Relaxed structures from a DFT study of these cases:
- a 2-atom Ag cluster on graphene
- a single Ag adatom on graphene
- a 3-atom Ag cluster on graphene
- a 4-atom Ag cluster on graphene
- a 5-atom Ag cluster on graphene
- a 6-atom Ag cluster on graphene

They can include metastable forms and reference structures, such as a clean host or a free molecule. Learned potentials proposed many of the starting structures, and made any amorphous part.

A slab (Ag4C50), relaxed in PBEsol:
54
Lattice="12.294 0 0 6.147 10.6469 0 0 0 18.5294" pbc="T T F"
C 4.919 0 2.004
C 7.376 0 2.007
C 9.831 0 2.015
C 3.691 0.71 2.009
C 6.147 0.71 2.009
C 8.603 0.71 2.008
C 11.057 0.715 2.043
C 3.689 2.13 2.015
C 6.146 2.129 2.012
C 8.605 2.13 2.006
C 11.063 2.135 2.007
C 13.525 2.134 2.03
C 2.46 2.841 2.016
C 4.918 2.839 2.013
C 7.376 2.839 2.006
C 9.834 2.841 1.996
C 12.294 2.841 2.005
C 2.459 4.26 2.007
C 4.917 4.259 2.008
C 7.377 4.259 1.997
C 9.835 4.26 1.984
C 12.295 4.26 1.99
C 3.689 4.968 2.005
C 6.147 4.968 1.999
C 8.606 4.968 1.984
C 11.065 4.969 1.982
C 13.524 4.97 1.996
C 3.688 6.387 1.999
C 6.147 6.387 1.992
C 8.607 6.387 1.977
C 11.065 6.389 1.98
C 13.524 6.389 1.993
C 4.917 7.096 1.996
C 7.377 7.096 1.981
C 9.836 7.098 1.976
C 12.295 7.098 1.987
C 14.753 7.098 1.997
C 4.915 8.514 2.007
C 7.379 8.513 1.991
C 9.835 8.518 1.98
C 12.294 8.518 1.993
C 14.752 8.518 2
C 6.146 9.218 2.026
C 8.607 9.226 1.99
C 11.065 9.228 1.992
C 13.523 9.228 2.001
C 15.981 9.227 2.008
C 8.611 10.645 2.017
C 1.236 0.713 2.057
C 6.145 10.645 2.072
Ag 0.154 0.102 4.426
Ag 7.963 8.924 5.579
Ag 10.827 1.619 5.954
Ag 6.306 10.433 6.984

A slab (Ag4C50), relaxed in rev-vdW-DF2:
54
Lattice="12.3195 0 0 6.1598 10.669 0 0 0 18.5679" pbc="T T F"
C -0.001 0 1.956
C 2.465 -0.001 1.991
C 4.928 0 2.016
C 7.392 0 2.008
C 9.855 0.001 1.968
C 1.232 0.71 1.986
C 3.696 0.711 2.011
C 6.16 0.711 2.018
C 8.624 0.711 1.988
C 11.087 0.711 1.951
C 1.231 2.134 2.008
C 3.696 2.133 2.025
C 6.16 2.134 2.021
C 8.624 2.134 1.993
C 11.087 2.134 1.969
C 2.464 2.845 2.026
C 4.928 2.845 2.03
C 7.392 2.845 2.012
C 9.856 2.845 1.987
C 12.318 2.845 1.994
C 2.464 4.268 2.034
C 4.928 4.267 2.034
C 7.392 4.267 2.017
C 9.855 4.267 2.004
C 12.319 4.268 2.014
C 3.696 4.979 2.037
C 6.16 4.979 2.026
C 8.624 4.979 2.012
C 11.087 4.979 2.012
C 13.551 4.979 2.03
C 3.696 6.401 2.032
C 6.16 6.402 2.016
C 8.624 6.402 2.008
C 11.087 6.402 2.018
C 13.551 6.401 2.031
C 4.928 7.112 2.02
C 7.392 7.113 2
C 9.855 7.113 2.009
C 12.319 7.113 2.024
C 14.784 7.113 2.03
C 4.928 8.536 1.999
C 7.392 8.535 1.981
C 9.856 8.535 2.003
C 12.319 8.535 2.021
C 14.783 8.536 2.016
C 6.161 9.247 1.971
C 8.624 9.246 1.988
C 11.088 9.246 2.013
C 13.551 9.247 2.016
C 16.015 9.248 1.995
Ag 0.738 0.88 5.205
Ag 17.637 9.478 5.277
Ag 10.372 1.294 5.405
Ag 8.009 9.067 5.374

A slab (Ag4C50), relaxed in PBEsol:
54
Lattice="12.294 0 0 6.147 10.6469 0 0 0 18.5294" pbc="T T F"
C 4.923 -0.001 2.024
C 7.377 0 1.988
C 9.834 0 1.992
C 12.288 -0.001 2.034
C 6.149 0.71 2
C 8.606 0.71 1.987
C 11.062 0.71 2.007
C 3.69 2.133 2.031
C 6.148 2.13 2
C 8.606 2.129 1.989
C 11.064 2.13 2.003
C 13.522 2.135 2.03
C 2.458 2.841 2.016
C 4.919 2.841 2.005
C 7.377 2.839 1.99
C 9.836 2.839 1.99
C 12.293 2.841 2.002
C 2.459 4.26 1.992
C 4.918 4.259 1.991
C 7.377 4.259 1.987
C 9.835 4.259 1.985
C 12.294 4.26 1.985
C 3.688 4.969 1.987
C 6.147 4.968 1.987
C 8.606 4.968 1.986
C 11.064 4.968 1.98
C 13.523 4.969 1.984
C 3.688 6.388 1.983
C 6.146 6.388 1.99
C 8.606 6.387 1.994
C 11.065 6.388 1.98
C 13.523 6.389 1.979
C 4.917 7.098 1.989
C 7.376 7.096 2.001
C 9.836 7.096 1.992
C 12.294 7.098 1.98
C 14.752 7.098 1.981
C 4.917 8.517 1.996
C 7.374 8.514 2.027
C 9.838 8.513 2.018
C 12.294 8.518 1.988
C 14.752 8.517 1.982
C 6.145 9.227 2.02
C 11.065 9.227 2.01
C 13.523 9.227 1.984
C 15.982 9.227 1.99
C 1.222 0.714 2.083
C 3.697 0.714 2.067
C 8.606 9.217 2.061
C 8.607 10.646 2.114
Ag 2.401 0.099 4.475
Ag 10.599 9.39 5.657
Ag 12.898 1.421 6.006
Ag 2.619 0.048 7.043

A slab (Ag4C50), relaxed in rev-vdW-DF2:
54
Lattice="12.3195 0 0 6.1598 10.669 0 0 0 18.5679" pbc="T T F"
C 4.932 -0.001 2.007
C 7.392 0 1.999
C 9.855 0 2.005
C 12.315 -0.001 2.021
C 3.704 0.716 2.035
C 6.161 0.711 2
C 8.623 0.711 2.004
C 11.086 0.711 2.011
C 3.697 2.138 2.015
C 6.16 2.134 2.006
C 8.624 2.134 2.008
C 11.087 2.134 2.012
C 13.55 2.139 2.014
C 2.463 2.847 2.006
C 4.929 2.847 2.006
C 7.392 2.845 2.007
C 9.856 2.845 2.009
C 12.319 2.847 2.004
C 2.463 4.269 1.999
C 4.928 4.269 2.002
C 7.392 4.267 2.006
C 9.856 4.268 2.004
C 12.319 4.269 1.998
C 3.696 4.979 2
C 6.16 4.979 2.003
C 8.624 4.979 2.005
C 11.087 4.979 1.998
C 13.551 4.979 1.997
C 3.696 6.402 2.001
C 6.159 6.401 2.003
C 8.624 6.401 2.003
C 11.088 6.401 1.993
C 13.551 6.402 1.997
C 4.928 7.113 2.003
C 7.391 7.111 2.006
C 9.856 7.111 1.995
C 12.319 7.113 1.993
C 14.783 7.113 1.999
C 4.927 8.535 2.006
C 7.39 8.532 2.017
C 9.858 8.532 2.004
C 12.319 8.535 1.994
C 14.783 8.535 2
C 6.158 9.246 2.014
C 8.624 9.237 2.033
C 11.088 9.246 2
C 13.551 9.247 1.997
C 16.015 9.247 2.004
C 1.226 0.715 2.05
C 8.625 10.668 2.068
Ag 2.405 0.098 4.504
Ag 10.637 9.381 5.71
Ag 12.887 1.487 5.99
Ag 2.614 0.09 7.1

A slab (Ag5C50, net moment 0.2 μB), relaxed in r2SCAN+rVV10:
55
Lattice="12.2745 0 0 6.1372 10.63 0 0 0 18.5" pbc="T T F"
C 7.36 0 1.947
C 0.002 0.001 1.972
C 2.455 0 1.988
C 4.908 0.001 1.981
C 9.823 0.004 1.961
C 1.227 0.708 1.987
C 3.68 0.708 1.994
C 6.134 0.709 1.975
C 8.588 0.706 1.957
C 11.05 0.711 1.966
C 1.227 2.126 1.999
C 3.682 2.126 2.01
C 6.135 2.127 2.004
C 8.592 2.128 2.021
C 11.051 2.128 1.993
C 2.453 2.833 2.014
C 4.907 2.833 2.018
C 7.359 2.837 2.024
C 9.823 2.837 2.027
C 12.276 2.835 2.003
C 2.454 4.25 2.026
C 4.913 4.25 2.032
C 7.366 4.254 2.032
C 9.822 4.255 2.031
C 12.275 4.253 2.015
C 3.682 4.954 2.042
C 6.138 4.96 2.028
C 8.592 4.961 2.03
C 11.047 4.961 2.018
C 13.5 4.958 2.014
C 3.683 6.377 2.036
C 6.143 6.378 2.016
C 8.595 6.378 2.015
C 11.048 6.379 2.006
C 13.499 6.377 1.997
C 4.916 7.086 2.011
C 7.368 7.086 2.007
C 9.82 7.087 2.003
C 12.273 7.087 1.991
C 14.722 7.084 1.996
C 4.919 8.504 1.982
C 7.368 8.504 1.988
C 9.821 8.505 1.989
C 12.272 8.504 1.973
C 14.723 8.503 1.987
C 6.14 9.212 1.973
C 8.593 9.213 1.987
C 11.045 9.213 1.977
C 13.496 9.213 1.96
C 15.958 9.211 1.997
Ag 8.824 1.421 4.58
Ag 16.1 6.688 4.603
Ag 15.609 9.383 4.568
Ag 9.095 0.107 6.846
Ag 15.803 8.009 6.86

A slab (Ag5C50, net moment 1 μB), relaxed in r2SCAN+rVV10:
55
Lattice="12.2745 0 0 6.1372 10.63 0 0 0 18.5" pbc="T T F"
C 6.137 6.378 1.928
C 4.91 7.087 1.943
C 7.363 7.087 1.93
C 4.91 8.505 1.943
C 7.364 8.504 1.931
C 6.137 9.213 1.928
C 0.001 -0.001 1.965
C 2.455 0.001 1.995
C 4.91 0 2.026
C 7.365 -0.001 2.027
C 9.819 -0.001 2.001
C 1.228 0.709 1.988
C 3.683 0.709 2.019
C 6.137 0.708 2.03
C 8.592 0.708 2.021
C 11.047 0.708 1.996
C 1.228 2.126 2.015
C 3.682 2.126 2.024
C 6.137 2.126 2.023
C 8.592 2.126 2.023
C 11.047 2.126 2.018
C 2.455 2.835 2.024
C 4.91 2.835 2.019
C 7.365 2.835 2.015
C 9.819 2.834 2.023
C 12.275 2.835 2.023
C 2.455 4.252 2.022
C 4.91 4.253 1.996
C 7.365 4.252 1.988
C 9.819 4.252 2.018
C 12.274 4.252 2.03
C 3.682 4.962 2.002
C 6.138 4.962 1.965
C 8.592 4.96 1.994
C 11.047 4.961 2.025
C 13.502 4.961 2.027
C 3.683 6.379 1.983
C 8.592 6.379 1.975
C 11.047 6.378 2.019
C 13.502 6.378 2.023
C 9.82 7.087 1.996
C 12.274 7.087 2.026
C 14.729 7.087 2.005
C 9.82 8.504 1.996
C 12.275 8.504 2.026
C 14.73 8.504 2.005
C 8.592 9.212 1.976
C 11.047 9.212 2.02
C 13.502 9.212 2.023
C 15.957 9.212 1.983
Ag 5.587 5.146 5.148
Ag 7.925 6.437 5.147
Ag 7.923 9.159 5.142
Ag 17.86 10.449 5.157
Ag 5.577 7.797 5.312

A slab (Ag5C50, net moment 1 μB), relaxed in r2SCAN+rVV10:
55
Lattice="12.2745 0 0 6.1372 10.63 0 0 0 18.5" pbc="T T F"
C 13.502 6.378 1.942
C 14.729 7.087 1.932
C 14.728 8.503 1.927
C 13.502 9.212 1.935
C 0 0 2.018
C 2.455 -0.001 2.029
C 4.91 -0.001 2.009
C 7.365 -0.001 1.969
C 9.82 0 1.982
C 1.228 0.708 2.029
C 3.682 0.708 2.027
C 6.137 0.709 2.001
C 8.593 0.709 1.983
C 11.047 0.709 2.009
C 1.228 2.126 2.025
C 3.683 2.126 2.028
C 6.137 2.126 2.02
C 8.592 2.126 2.01
C 11.047 2.126 2.018
C 2.455 2.835 2.021
C 4.91 2.835 2.026
C 7.365 2.835 2.02
C 9.82 2.835 2.018
C 12.274 2.834 2.017
C 2.455 4.252 1.997
C 4.91 4.252 2.018
C 7.365 4.252 2.026
C 9.82 4.252 2.02
C 12.274 4.252 2.002
C 3.682 4.961 1.995
C 6.137 4.961 2.019
C 8.592 4.961 2.024
C 11.047 4.961 2.006
C 13.502 4.961 1.98
C 3.682 6.378 1.969
C 6.137 6.378 2.009
C 8.592 6.378 2.021
C 11.047 6.378 1.991
C 4.91 7.087 1.984
C 7.365 7.087 2.019
C 9.82 7.087 2.01
C 12.274 7.087 1.957
C 4.91 8.504 1.982
C 7.364 8.504 2.02
C 9.82 8.504 2.013
C 12.274 8.504 1.957
C 6.137 9.213 2.009
C 8.592 9.212 2.025
C 11.047 9.212 1.995
C 15.956 9.212 1.961
Ag 13.458 10.483 5.092
Ag 13.523 5.178 5.193
Ag 15.831 6.501 5.236
Ag 15.801 9.211 5.187
Ag 13.458 7.833 5.267

A slab (Ag5C50, net moment 0.3 μB), relaxed in r2SCAN+rVV10:
55
Lattice="12.2745 0 0 6.1372 10.63 0 0 0 18.5" pbc="T T F"
C 4.905 2.834 1.947
C 9.824 2.835 1.948
C 4.905 4.252 1.947
C 9.824 4.253 1.947
C 0.001 0.001 2.018
C 2.453 0.001 2.017
C 4.905 -0.001 2.012
C 1.227 0.709 2.008
C 3.68 0.709 1.997
C 6.13 0.71 2.005
C 8.599 0.71 2.007
C 11.049 0.709 2
C 1.227 2.126 1.987
C 3.679 2.125 1.971
C 6.13 2.125 1.957
C 8.6 2.126 1.958
C 11.049 2.126 1.973
C 2.454 2.835 1.975
C 7.365 2.832 1.972
C 12.276 2.835 1.976
C 7.365 4.255 1.973
C 12.276 4.252 1.975
C 14.728 4.251 1.975
C 3.679 4.961 1.973
C 6.129 4.961 1.958
C 8.6 4.962 1.957
C 11.05 4.961 1.972
C 13.502 4.96 1.987
C 6.13 6.377 2.007
C 8.599 6.377 2.005
C 11.049 6.378 1.998
C 13.502 6.378 2.008
C 15.954 6.377 2
C 4.905 7.087 2.014
C 9.824 7.087 2.012
C 12.276 7.086 2.017
C 14.728 7.086 2.018
C 9.82 8.505 2.031
C 12.274 8.502 2.038
C 14.73 8.502 2.04
C 17.183 8.505 2.034
C 6.137 9.214 2.04
C 8.593 9.215 2.038
C 11.046 9.212 2.031
C 15.958 9.212 2.034
C 15.961 10.629 2.014
C 7.364 -0.001 2.057
C 7.365 7.087 2.058
C 7.365 8.509 2.056
C 13.502 9.207 2.056
Ag 7.362 3.546 4.535
Ag 7.43 0.786 4.574
Ag 7.289 6.305 4.573
Ag 7.386 2.153 6.817
Ag 7.33 4.939 6.817

A slab (Ag5C50, net moment 0.3 μB), relaxed in r2SCAN+rVV10:
55
Lattice="12.2745 0 0 6.1372 10.63 0 0 0 18.5" pbc="T T F"
C 0.005 0.001 1.948
C 7.36 0.001 1.942
C 6.142 9.212 1.947
C 13.498 9.213 1.943
C 2.457 0 1.974
C 4.908 -0.001 1.972
C 9.82 0.003 1.973
C 1.231 0.709 1.972
C 3.683 0.709 1.985
C 6.134 0.709 1.968
C 8.584 0.709 1.955
C 11.056 0.71 1.96
C 1.23 2.126 1.999
C 3.682 2.126 2.007
C 6.134 2.125 1.997
C 8.585 2.125 2.008
C 11.055 2.125 2.007
C 2.456 2.834 2.018
C 4.909 2.834 2.017
C 7.359 2.835 2.014
C 12.279 2.835 2.014
C 2.454 4.251 2.04
C 4.91 4.25 2.041
C 7.363 4.252 2.035
C 12.276 4.253 2.035
C 6.138 4.96 2.035
C 8.591 4.963 2.042
C 11.048 4.962 2.042
C 13.501 4.96 2.034
C 6.142 6.378 2.016
C 8.592 6.379 2.02
C 11.046 6.379 2.018
C 13.497 6.378 2.013
C 4.917 7.087 2.009
C 7.367 7.088 2
C 9.819 7.086 2.009
C 12.272 7.087 1.997
C 14.722 7.088 2.005
C 4.918 8.503 1.957
C 7.368 8.505 1.972
C 9.82 8.503 1.985
C 12.272 8.504 1.968
C 14.722 8.503 1.955
C 8.594 9.213 1.974
C 11.046 9.212 1.972
C 15.957 9.209 1.969
C 9.821 2.836 2.061
C 9.819 4.258 2.06
C 3.683 4.955 2.058
C 3.682 6.377 2.059
Ag 9.689 2.086 4.549
Ag 15.919 9.942 4.519
Ag 15.995 7.181 4.573
Ag 9.68 0.72 6.792
Ag 15.906 8.562 6.804

A slab (Ag5C50, net moment 1 μB), relaxed in PBEsol:
55
Lattice="12.294 0 0 6.147 10.6469 0 0 0 18.5294" pbc="T T F"
C 0 -0.001 1.992
C 2.459 0 2.006
C 4.918 0 2.014
C 7.377 0 2.011
C 9.835 -0.001 2.003
C 1.229 0.71 2.002
C 3.688 0.71 2.013
C 6.147 0.71 2.014
C 8.606 0.71 2.011
C 11.065 0.71 2.005
C 1.229 2.129 2.011
C 3.688 2.129 2.014
C 6.147 2.129 2.013
C 8.606 2.129 2.014
C 11.065 2.13 2.013
C 2.459 2.839 2.014
C 4.918 2.839 2.013
C 7.377 2.839 2.011
C 9.835 2.839 2.014
C 12.294 2.84 2.013
C 2.459 4.259 2.011
C 4.918 4.259 2.005
C 7.377 4.259 2.002
C 9.836 4.259 2.013
C 12.294 4.259 2.014
C 3.688 4.969 2.003
C 6.147 4.969 1.992
C 8.606 4.968 2.005
C 11.065 4.969 2.013
C 13.523 4.969 2.011
C 3.688 6.388 1.993
C 6.147 6.389 1.971
C 8.605 6.389 1.999
C 11.065 6.389 2.011
C 13.524 6.389 2.008
C 4.918 7.098 1.976
C 7.375 7.098 1.974
C 9.835 7.098 2.005
C 12.294 7.098 2.01
C 14.753 7.098 2
C 4.918 8.518 1.976
C 7.375 8.517 1.974
C 9.836 8.517 2.005
C 12.294 8.518 2.01
C 14.753 8.518 2
C 6.147 9.227 1.971
C 8.605 9.227 1.999
C 11.065 9.227 2.011
C 13.524 9.227 2.008
C 15.982 9.227 1.993
Ag 5.689 5.18 5.336
Ag 8.008 6.464 5.308
Ag 8.007 9.152 5.305
Ag 17.982 10.436 5.343
Ag 5.675 7.808 5.469

A slab (Ag5C50, net moment 1 μB), relaxed in rev-vdW-DF2:
55
Lattice="12.3195 0 0 6.1598 10.669 0 0 0 18.5679" pbc="T T F"
C 6.16 6.401 1.94
C 7.391 7.112 1.943
C 7.39 8.534 1.943
C 6.16 9.246 1.94
C 2.463 0 2.002
C 4.927 0 2.032
C 7.392 0 2.033
C 9.856 -0.001 2.007
C 1.232 0.711 1.996
C 3.695 0.711 2.025
C 6.16 0.711 2.036
C 8.624 0.711 2.027
C 11.088 0.711 2.004
C 1.232 2.134 2.021
C 3.696 2.134 2.029
C 6.16 2.134 2.028
C 8.624 2.134 2.029
C 11.088 2.134 2.024
C 2.464 2.845 2.029
C 4.928 2.844 2.024
C 7.392 2.845 2.021
C 9.856 2.845 2.029
C 12.32 2.845 2.028
C 2.464 4.268 2.028
C 4.928 4.267 2.004
C 7.392 4.267 1.996
C 9.856 4.268 2.025
C 12.32 4.268 2.036
C 3.696 4.979 2.007
C 6.16 4.979 1.976
C 8.624 4.978 2.002
C 11.088 4.98 2.031
C 13.552 4.98 2.033
C 3.696 6.401 1.989
C 8.623 6.402 1.985
C 11.088 6.402 2.026
C 13.552 6.402 2.03
C 4.928 7.112 1.953
C 9.856 7.113 2.004
C 12.32 7.113 2.033
C 14.784 7.113 2.011
C 4.928 8.535 1.953
C 9.856 8.535 2.004
C 12.319 8.536 2.033
C 14.783 8.536 2.011
C 8.623 9.246 1.985
C 11.087 9.247 2.026
C 13.552 9.247 2.03
C 16.016 9.246 1.989
C 6.16 10.668 1.975
Ag 5.63 5.154 5.271
Ag 7.986 6.456 5.257
Ag 7.984 9.195 5.253
Ag 17.948 10.497 5.278
Ag 5.618 7.825 5.405

A slab (Ag5C50, net moment 0.2 μB), relaxed in PBEsol:
55
Lattice="12.294 0 0 6.147 10.6469 0 0 0 18.5294" pbc="T T F"
C 2.457 2.84 1.948
C 4.913 2.838 1.948
C 9.84 2.838 1.948
C 12.296 2.84 1.948
C 4.913 4.26 1.948
C 9.84 4.26 1.948
C 12.295 4.259 1.948
C 14.751 4.259 1.948
C 0.002 0.001 2.006
C 2.457 0.001 2.005
C 4.912 -0.001 2.018
C 9.841 -0.001 2.021
C 1.23 0.71 1.988
C 3.686 0.71 1.987
C 6.138 0.711 2.035
C 8.615 0.711 2.038
C 11.068 0.71 1.989
C 1.23 2.13 1.959
C 3.685 2.129 1.956
C 6.137 2.128 1.985
C 8.616 2.129 1.985
C 11.068 2.129 1.957
C 7.376 2.836 2.022
C 7.377 4.262 2.022
C 3.685 4.969 1.957
C 6.137 4.969 1.985
C 8.615 4.97 1.985
C 11.068 4.969 1.956
C 13.523 4.968 1.959
C 6.138 6.387 2.039
C 8.615 6.387 2.035
C 11.067 6.388 1.987
C 13.523 6.388 1.988
C 15.979 6.388 1.989
C 4.912 7.099 2.021
C 9.841 7.099 2.018
C 12.295 7.097 2.005
C 14.751 7.097 2.006
C 9.836 8.519 2.036
C 12.294 8.516 2.042
C 14.753 8.516 2.043
C 17.21 8.519 2.038
C 6.147 9.229 2.043
C 8.606 9.229 2.042
C 11.063 9.226 2.036
C 15.983 9.226 2.038
C 7.376 0 2.103
C 7.377 7.098 2.104
C 7.376 8.524 2.075
C 13.523 9.221 2.075
Ag 7.421 0.812 4.54
Ag 7.375 3.55 4.501
Ag 7.326 6.289 4.539
Ag 7.392 2.172 6.775
Ag 7.353 4.929 6.775

A slab (Ag5C50, net moment 0.4 μB), relaxed in rev-vdW-DF2:
55
Lattice="12.3195 0 0 6.1598 10.669 0 0 0 18.5679" pbc="T T F"
C 0.001 0.001 2.021
C 2.463 0.001 2.021
C 4.924 0 2.018
C 9.86 0 2.019
C 1.232 0.711 2.011
C 3.694 0.711 2.001
C 6.153 0.713 2.017
C 8.63 0.713 2.019
C 11.089 0.712 2.002
C 1.232 2.134 1.989
C 3.694 2.134 1.975
C 6.153 2.133 1.969
C 8.631 2.133 1.968
C 11.09 2.134 1.975
C 2.462 2.845 1.977
C 4.924 2.844 1.953
C 7.392 2.842 1.995
C 9.859 2.845 1.952
C 12.321 2.845 1.978
C 2.463 4.267 1.978
C 4.924 4.268 1.952
C 7.392 4.271 1.995
C 9.86 4.269 1.953
C 12.321 4.267 1.977
C 3.693 4.979 1.975
C 6.152 4.98 1.968
C 8.631 4.98 1.969
C 11.09 4.979 1.975
C 13.552 4.978 1.989
C 6.153 6.4 2.019
C 8.631 6.4 2.017
C 11.09 6.401 2.001
C 13.552 6.401 2.011
C 16.013 6.401 2.002
C 4.923 7.113 2.019
C 9.86 7.113 2.018
C 12.321 7.112 2.021
C 14.782 7.112 2.021
C 9.857 8.536 2.04
C 12.319 8.534 2.046
C 14.784 8.534 2.046
C 17.246 8.536 2.04
C 6.159 9.248 2.046
C 8.624 9.248 2.046
C 11.087 9.246 2.04
C 16.016 9.246 2.04
C 7.391 0.001 2.08
C 7.392 7.112 2.081
C 7.392 8.54 2.068
C 13.552 9.242 2.068
Ag 7.39 3.558 4.625
Ag 7.437 0.765 4.678
Ag 7.34 6.35 4.677
Ag 7.409 2.155 6.947
Ag 7.364 4.961 6.946

A slab (Ag6C50), relaxed in r2SCAN+rVV10:
56
Lattice="12.2745 0 0 6.1372 10.63 0 0 0 18.5" pbc="T T F"
C 11.047 2.126 1.938
C 9.82 2.835 1.938
C 12.274 2.835 1.937
C 9.82 4.252 1.937
C 12.274 4.252 1.937
C 11.047 4.96 1.937
C -0.001 0 1.997
C 2.455 0 2.02
C 4.91 0 2.031
C 7.365 0.001 2.02
C 9.82 0 1.996
C 1.227 0.709 1.997
C 3.682 0.709 2.026
C 6.137 0.709 2.026
C 8.592 0.709 1.996
C 11.046 0.709 1.972
C 1.227 2.127 1.971
C 3.682 2.126 2.02
C 6.137 2.126 2.02
C 8.594 2.126 1.972
C 2.454 2.834 1.995
C 4.909 2.835 2.025
C 7.365 2.834 1.997
C 2.455 4.252 1.995
C 4.91 4.252 2.025
C 7.365 4.253 1.996
C 3.682 4.96 2.02
C 6.137 4.961 2.02
C 8.593 4.961 1.97
C 13.502 4.959 1.971
C 3.682 6.378 2.026
C 6.137 6.379 2.026
C 8.593 6.378 1.994
C 11.047 6.377 1.969
C 13.502 6.377 1.996
C 4.909 7.087 2.031
C 7.365 7.086 2.019
C 9.82 7.086 1.993
C 12.274 7.087 1.996
C 14.729 7.087 2.02
C 4.909 8.504 2.026
C 7.365 8.504 2.025
C 9.82 8.504 2.019
C 12.274 8.504 2.019
C 14.729 8.504 2.025
C 6.137 9.212 2.02
C 8.592 9.212 2.025
C 11.047 9.213 2.025
C 13.502 9.213 2.025
C 15.957 9.213 2.02
Ag 7.989 3.553 5.149
Ag 12.554 6.242 5.149
Ag 12.601 0.943 5.151
Ag 10.267 2.2 5.302
Ag 12.634 3.593 5.303
Ag 10.243 4.946 5.305

A slab (Ag6C50), relaxed in r2SCAN+rVV10:
56
Lattice="12.2745 0 0 6.1372 10.63 0 0 0 18.5" pbc="T T F"
C 2.455 0 1.945
C 4.91 0 1.942
C 3.683 0.708 1.941
C 9.82 8.504 1.936
C 8.593 9.213 1.942
C 11.047 9.212 1.935
C 0 0 2.001
C 7.364 0.001 1.991
C 9.819 0 2.02
C 1.228 0.708 1.981
C 6.137 0.709 1.975
C 8.592 0.709 2.015
C 11.047 0.709 2.019
C 1.227 2.125 2.003
C 3.683 2.125 1.976
C 6.137 2.126 1.998
C 8.592 2.126 2.023
C 11.047 2.126 2.025
C 2.455 2.834 2.003
C 4.91 2.834 1.998
C 7.364 2.834 2.02
C 9.819 2.834 2.029
C 12.274 2.835 2.022
C 2.455 4.252 2.023
C 4.91 4.251 2.022
C 7.365 4.252 2.026
C 9.82 4.252 2.023
C 12.274 4.252 2.024
C 3.683 4.961 2.027
C 6.137 4.96 2.027
C 8.592 4.96 2.019
C 11.047 4.961 2.017
C 13.502 4.961 2.025
C 3.682 6.378 2.03
C 6.137 6.378 2.022
C 8.593 6.378 1.996
C 11.047 6.378 1.99
C 13.501 6.378 2.015
C 4.91 7.087 2.026
C 7.365 7.087 1.998
C 9.82 7.087 1.968
C 12.274 7.087 1.987
C 14.729 7.086 2.021
C 4.91 8.504 2.019
C 7.365 8.505 1.975
C 12.274 8.504 1.962
C 14.73 8.504 2.014
C 6.138 9.213 1.999
C 13.501 9.213 1.989
C 15.957 9.213 2.02
Ag 8.276 7.295 5.134
Ag 2.694 1.938 5.162
Ag 13.114 9.448 5.159
Ag 4.867 0.421 5.313
Ag 10.715 8.323 5.323
Ag 8.496 9.937 5.289

A slab (Ag6C50), relaxed in r2SCAN+rVV10:
56
Lattice="12.2745 0 0 6.1372 10.63 0 0 0 18.5" pbc="T T F"
C 14.729 7.088 1.934
C 14.729 8.504 1.924
C 13.503 9.212 1.934
C 15.957 9.213 1.945
C 0 0 2.013
C 2.455 0 2.029
C 4.91 0 2.004
C 7.365 -0.001 1.968
C 9.82 0 1.969
C 1.228 0.709 2.03
C 3.683 0.709 2.026
C 6.137 0.709 1.998
C 8.593 0.709 1.976
C 11.047 0.709 2.003
C 1.228 2.126 2.032
C 3.683 2.126 2.03
C 6.137 2.126 2.018
C 8.592 2.126 2.007
C 11.047 2.126 2.02
C 2.455 2.834 2.029
C 4.91 2.835 2.026
C 7.365 2.835 2.02
C 9.82 2.835 2.019
C 12.274 2.834 2.027
C 2.455 4.252 2.009
C 4.91 4.252 2.019
C 7.365 4.252 2.028
C 9.819 4.252 2.023
C 12.274 4.252 2.014
C 3.682 4.96 1.999
C 6.137 4.961 2.022
C 8.592 4.961 2.026
C 11.047 4.961 2.009
C 13.502 4.96 1.996
C 3.681 6.378 1.97
C 6.138 6.378 2.013
C 8.592 6.378 2.023
C 11.047 6.378 1.988
C 13.502 6.379 1.952
C 4.91 7.087 1.984
C 7.365 7.087 2.021
C 9.82 7.086 2.008
C 12.274 7.086 1.952
C 4.91 8.505 1.969
C 7.365 8.504 2.018
C 9.819 8.504 2.01
C 12.275 8.504 1.951
C 6.137 9.213 2.001
C 8.592 9.213 2.024
C 11.047 9.213 1.989
Ag 7.44 0.022 5.078
Ag 13.609 6.164 5.063
Ag 16.238 7.048 5.067
Ag 11.963 8.399 5.066
Ag 16.218 9.819 5.1
Ag 14.315 8.407 6.301

A slab (Ag6C50), relaxed in r2SCAN+rVV10:
56
Lattice="12.2745 0 0 6.1372 10.63 0 0 0 18.5" pbc="T T F"
C 8.592 6.378 1.919
C 7.365 7.087 1.919
C 9.819 7.087 1.923
C 7.366 8.503 1.924
C 9.818 8.503 1.926
C 8.592 9.211 1.926
C -0.001 0 1.997
C 4.91 0.001 1.996
C 7.365 0 2.029
C 9.82 0 2.03
C 1.226 0.709 2
C 3.683 0.709 1.996
C 6.137 0.709 2.021
C 8.592 0.709 2.034
C 11.047 0.709 2.022
C 1.227 2.126 2.023
C 3.682 2.126 2.02
C 6.137 2.126 2.025
C 8.592 2.126 2.026
C 11.047 2.126 2.028
C 2.455 2.835 2.028
C 4.91 2.835 2.025
C 7.365 2.835 2.019
C 9.819 2.835 2.02
C 12.274 2.835 2.028
C 2.455 4.252 2.034
C 4.91 4.252 2.02
C 7.365 4.252 1.992
C 9.819 4.252 1.994
C 12.274 4.252 2.024
C 3.682 4.96 2.027
C 6.137 4.961 1.993
C 8.592 4.961 1.964
C 11.047 4.96 1.999
C 13.502 4.961 2.03
C 3.683 6.378 2.021
C 6.138 6.378 1.965
C 11.046 6.379 1.974
C 13.502 6.378 2.023
C 4.91 7.086 1.995
C 12.275 7.086 1.998
C 14.729 7.086 2.029
C 4.91 8.503 2
C 12.275 8.503 2.001
C 14.73 8.504 2.03
C 6.138 9.213 1.975
C 11.046 9.212 1.978
C 13.502 9.213 2.025
C 15.957 9.213 2.025
C 8.592 10.629 1.978
Ag 10.876 8.942 5.02
Ag 8.495 10.391 5.008
Ag 7.465 6.009 5.128
Ag 10.235 6.234 5.099
Ag 6.386 8.572 5.072
Ag 8.704 8.065 6.269
